Relaxed structures: I4mm Pb2ZrTiO6(100) [perovskite (110)] on Fm-3m PbTe(110)

2 cells of Pb2ZrTiO6(100) on 3 of PbTe(110), with [001] along [1-1-2]; the film is strained by −0.8% and −3.8% in the plane and +2.4% along its normal. The learned potential PET-MAD placed the film on the substrate, for up to three pairs of terminations. DFT then relaxed up to 6 Å on each side of the interface, with the rest of the substrate held and the rest of the film rigid, and the same atoms of each slab alone.

The interface (84 O, 58 Pb, 30 Te, 14 Ti and 14 Zr atoms), relaxed in r2SCAN+rVV10:
200
Lattice="4.6017 6.5078 0 -9.2034 6.5078 0 0 0 56" pbc="T T F"
Te -6.905 6.439 6.782
Te -2.303 6.439 6.782
Te 2.298 6.439 6.782
Pb -2.302 3.416 6.959
Pb 2.299 3.416 6.959
Pb -2.302 9.924 6.959
Pb -4.602 6.506 8.889
Pb 0 6.506 8.889
Pb 4.601 6.506 8.889
Te -0.003 3.228 9.012
Te -4.604 9.736 9.012
Te -0.003 9.736 9.012
Pb -2.301 3.254 11.423
Pb 2.301 3.254 11.423
Te -6.902 6.508 11.423
Te -2.301 6.508 11.423
Te 2.301 6.508 11.423
Pb -2.301 9.762 11.423
Pb 0 0 13.724
Te -4.602 3.254 13.724
Te 0 3.254 13.724
Pb -4.602 6.508 13.724
Pb 0 6.508 13.724
Te -4.602 9.762 13.724
Pb -2.301 3.254 16.025
Pb 2.301 3.254 16.025
Te -6.902 6.508 16.025
Te -2.301 6.508 16.025
Te 2.301 6.508 16.025
Pb -2.301 9.762 16.025
Pb 0 0 18.326
Te -4.602 3.254 18.326
Te 0 3.254 18.326
Pb -4.602 6.508 18.326
Pb 0 6.508 18.326
Te -4.602 9.762 18.326
Pb -2.301 3.254 20.626
Pb 2.301 3.254 20.626
Te -6.902 6.508 20.626
Te -2.301 6.508 20.626
Te 2.301 6.508 20.626
Pb -2.301 9.762 20.626
Pb 0 0 22.927
Te -4.602 3.254 22.927
Te 0 3.254 22.927
Pb -4.602 6.508 22.927
Pb 0 6.508 22.927
Te -4.602 9.762 22.927
Te 2.2 6.52 25.107
Te -6.984 6.512 25.191
Pb -2.41 9.661 25.238
Pb -2.321 3.252 25.293
Pb 2.313 3.284 25.258
Te -2.317 6.485 25.263
Te 0.099 3.395 27.366
Pb -0.198 6.642 27.409
Pb -0.3 0.309 27.563
Te -4.331 9.437 27.659
Pb -5.56 6.535 27.801
Te -4.317 3.298 27.902
O -7.676 6.297 28.875
O -1.523 1.314 29.444
O -1.732 6.664 29.464
O -6.561 9.979 29.825
Pb -2.108 8.893 29.897
Pb 0.519 2.634 30.398
Zr -2.793 2.415 30.487
O -1.566 4.095 30.576
O 0.656 7.166 30.666
O -5.974 7.328 30.705
Pb 2.757 5.741 30.751
Zr -7.524 5.797 30.797
Ti -0.739 5.839 30.793
Ti -5.361 9.151 30.831
Pb -4.082 5.881 30.908
O -4.1 10.645 30.888
O -3.686 8.079 31.742
O 0.733 4.746 31.773
O -6.147 4.899 32.023
O -3.929 3.252 32.135
O -8.557 6.762 32.146
O -1.726 1.707 32.232
O -1.527 6.418 32.276
O -6.131 9.564 32.447
O -3.945 5.678 33.401
O 3.025 5.714 33.417
Pb 0.452 7.654 33.444
Pb -2.032 4.092 33.491
Ti -5.266 4.161 33.507
Zr 1.571 4.175 33.548
Ti -0.687 0.948 33.554
Zr -2.915 7.475 33.551
O -1.561 9.027 33.593
Pb -4.285 10.739 33.644
O 0.617 2.392 33.731
Pb -6.607 7.465 33.654
O -3.921 3.36 34.847
O -8.611 6.504 34.881
O -1.633 1.616 35.045
O -6.166 4.953 34.978
O -1.617 6.603 35.019
O -6.219 9.857 35.019
O 0.624 4.995 35.1
O -3.978 8.249 35.1
O -1.604 4.13 36.449
O -6.206 7.384 36.449
Zr -3.003 2.528 36.459
Pb 0.268 2.547 36.458
Pb 2.527 5.724 36.461
Zr -7.605 5.782 36.459
Pb -4.334 5.801 36.458
Ti -0.708 5.804 36.459
O 0.625 7.275 36.472
Pb -2.074 8.978 36.461
Ti -5.309 9.058 36.459
O -3.976 10.529 36.472
O 0.622 4.979 37.813
O -3.98 8.233 37.813
O -1.617 1.722 37.929
O -6.219 4.976 37.929
O -1.623 6.589 37.905
O -6.224 9.843 37.905
O -3.978 3.368 38.01
O -8.579 6.622 38.01
Ti -0.708 0.923 39.369
O 0.625 2.394 39.382
Pb -2.074 4.097 39.371
Ti -5.309 4.177 39.369
Zr 1.598 4.155 39.369
O -3.976 5.648 39.382
O 2.997 5.757 39.359
Pb -6.676 7.351 39.371
Zr -3.003 7.409 39.369
Pb 0.268 7.428 39.368
O -1.604 9.011 39.359
Pb -4.334 10.682 39.368
O -3.98 3.352 40.723
O -8.582 6.606 40.723
O -1.623 1.708 40.815
O -6.224 4.962 40.815
O -1.617 6.603 40.839
O -6.219 9.857 40.839
O 0.624 4.995 40.92
O -3.978 8.249 40.92
Zr -3.003 2.528 42.279
Pb 0.268 2.547 42.278
O -1.604 4.13 42.269
Pb 2.527 5.724 42.281
Zr -7.605 5.782 42.279
Pb -4.334 5.801 42.278
Ti -0.708 5.804 42.279
O 0.625 7.275 42.291
O -6.206 7.384 42.269
Pb -2.074 8.978 42.281
Ti -5.309 9.058 42.279
O -3.976 10.529 42.291
O 0.622 4.979 43.633
O -3.98 8.233 43.633
O -1.617 1.722 43.748
O -6.219 4.976 43.748
O -1.623 6.589 43.725
O -6.224 9.843 43.725
O -3.978 3.368 43.83
O -8.579 6.622 43.83
Pb -2.055 4.151 45.123
Pb -6.656 7.405 45.123
Pb 0.365 7.612 45.121
Pb -4.237 10.866 45.121
O 0.632 2.414 45.22
Zr 1.639 4.188 45.201
O -3.97 5.668 45.22
O 2.982 5.796 45.168
Zr -2.962 7.442 45.201
O -1.62 9.05 45.168
Ti -0.741 0.991 45.265
Ti -5.342 4.245 45.265
O -3.974 3.276 46.435
O 0.321 5.175 46.422
O -8.576 6.53 46.435
O -4.281 8.429 46.422
O -1.663 1.691 46.684
O -6.265 4.945 46.684
O -1.931 6.821 46.985
O -6.533 10.075 46.985
Ti -0.45 5.692 47.971
Ti -5.052 8.946 47.971
Zr -3.162 2.718 48.131
Zr -7.763 5.972 48.131
Pb 0.602 2.612 48.168
O -1.841 4.349 48.185
Pb 2.731 5.757 48.193
Pb -4 5.866 48.168
O 0.455 7.41 48.219
O -6.442 7.603 48.185
Pb -1.87 9.011 48.193
O -4.147 10.664 48.219
O 0.688 4.858 49.097
O -3.914 8.112 49.097
O 0.138 0.403 49.196
O -4.463 3.657 49.196

The strained slab of I4mm Pb2ZrTiO6(100) [perovskite (110)] alone (84 O, 28 Pb, 14 Ti and 14 Zr atoms), relaxed in r2SCAN+rVV10:
140
Lattice="4.6017 6.5078 0 -9.2034 6.5078 0 0 0 34.56" pbc="T T F"
Pb 0.192 2.029 7.002
O -1.843 1.592 7.613
O -8.702 6.484 7.593
O -6.531 9.897 7.941
O -2.001 6.814 8.155
Pb 2.973 5.609 8.612
O -1.591 4.201 8.826
O -6.087 7.294 8.809
Pb -4.011 5.936 8.95
Pb -1.756 8.883 9.061
Ti -5.501 9.106 9.139
Zr -2.714 2.463 9.168
Ti -0.811 5.829 9.249
Zr -7.608 5.896 9.182
O 0.283 7.62 9.241
O -4.192 10.629 9.176
O -3.811 7.969 10.09
O 0.704 5.054 10.236
O -3.886 3.669 10.479
O -6.28 5.01 10.554
O -8.58 6.752 10.591
O -1.769 1.723 10.708
O -1.73 6.217 10.748
O -6.261 9.578 10.714
O -1.551 8.94 11.603
Zr 1.526 4.219 11.845
Ti -5.283 4.216 11.872
O 3.041 5.709 11.909
Ti -0.678 0.922 12.006
Pb -2.058 4.148 12.024
Zr -3.005 7.424 11.954
Pb 0.376 7.497 11.989
Pb -4.326 10.758 12.046
Pb -6.645 7.513 12.08
O 0.594 2.414 12.166
O -4.051 5.706 12.166
O -4.004 3.199 13.212
O -8.587 6.51 13.265
O -6.249 4.807 13.424
O -1.625 6.607 13.415
O -6.227 9.861 13.415
O -1.622 1.586 13.489
O 0.616 5 13.496
O -3.986 8.254 13.496
O -1.613 4.134 14.845
O -6.214 7.388 14.845
Zr -3.012 2.533 14.855
Pb 0.259 2.551 14.854
Pb 2.519 5.729 14.857
Zr -7.613 5.787 14.855
Pb -4.342 5.805 14.854
Ti -0.716 5.808 14.855
O 0.617 7.279 14.868
Pb -2.083 8.982 14.857
Ti -5.318 9.062 14.855
O -3.985 10.533 14.868
O 0.614 4.983 16.209
O -3.988 8.237 16.209
O -1.625 1.727 16.325
O -6.227 4.981 16.325
O -1.631 6.593 16.302
O -6.233 9.847 16.302
O -3.986 3.373 16.406
O -8.588 6.627 16.406
Ti -0.716 0.927 17.765
O 0.617 2.399 17.778
Pb -2.083 4.102 17.767
Ti -5.318 4.181 17.765
Zr 1.59 4.16 17.765
O -3.985 5.652 17.778
O 2.989 5.761 17.755
Pb -6.684 7.356 17.767
Zr -3.012 7.414 17.765
Pb 0.259 7.432 17.764
O -1.613 9.015 17.755
Pb -4.342 10.686 17.764
O -3.988 3.356 19.119
O -8.59 6.61 19.119
O -1.631 1.712 19.211
O -6.233 4.966 19.211
O -1.625 6.607 19.235
O -6.227 9.861 19.235
O 0.616 5 19.316
O -3.986 8.254 19.316
Zr -3.012 2.533 20.675
Pb 0.259 2.551 20.674
O -1.613 4.134 20.665
Pb 2.519 5.729 20.677
Zr -7.613 5.787 20.675
Pb -4.342 5.805 20.674
Ti -0.716 5.808 20.675
O 0.617 7.279 20.688
O -6.214 7.388 20.665
Pb -2.083 8.982 20.677
Ti -5.318 9.062 20.675
O -3.985 10.533 20.688
O 0.614 4.983 22.029
O -3.988 8.237 22.029
O -1.625 1.727 22.145
O -6.227 4.981 22.145
O -1.631 6.593 22.121
O -6.233 9.847 22.121
O -3.986 3.373 22.226
O -8.588 6.627 22.226
Pb -2.063 4.155 23.519
Pb -6.665 7.409 23.519
Pb 0.357 7.616 23.518
Pb -4.245 10.87 23.518
O 0.624 2.419 23.616
Zr 1.631 4.192 23.597
O -3.978 5.673 23.616
O 2.973 5.8 23.564
Zr -2.97 7.446 23.597
O -1.628 9.054 23.564
Ti -0.749 0.996 23.662
Ti -5.351 4.25 23.662
O -3.983 3.281 24.831
O 0.313 5.179 24.818
O -8.584 6.535 24.831
O -4.289 8.433 24.818
O -1.671 1.695 25.08
O -6.273 4.949 25.08
O -1.939 6.826 25.381
O -6.541 10.08 25.381
Ti -0.459 5.697 26.367
Ti -5.06 8.951 26.367
Zr -3.17 2.722 26.527
Zr -7.772 5.976 26.527
Pb 0.594 2.616 26.565
O -1.849 4.353 26.581
Pb 2.723 5.762 26.589
Pb -4.008 5.87 26.565
O 0.447 7.414 26.615
O -6.451 7.607 26.581
Pb -1.878 9.016 26.589
O -4.155 10.668 26.615
O 0.68 4.863 27.493
O -3.922 8.117 27.493
O 0.13 0.407 27.592
O -4.471 3.661 27.592
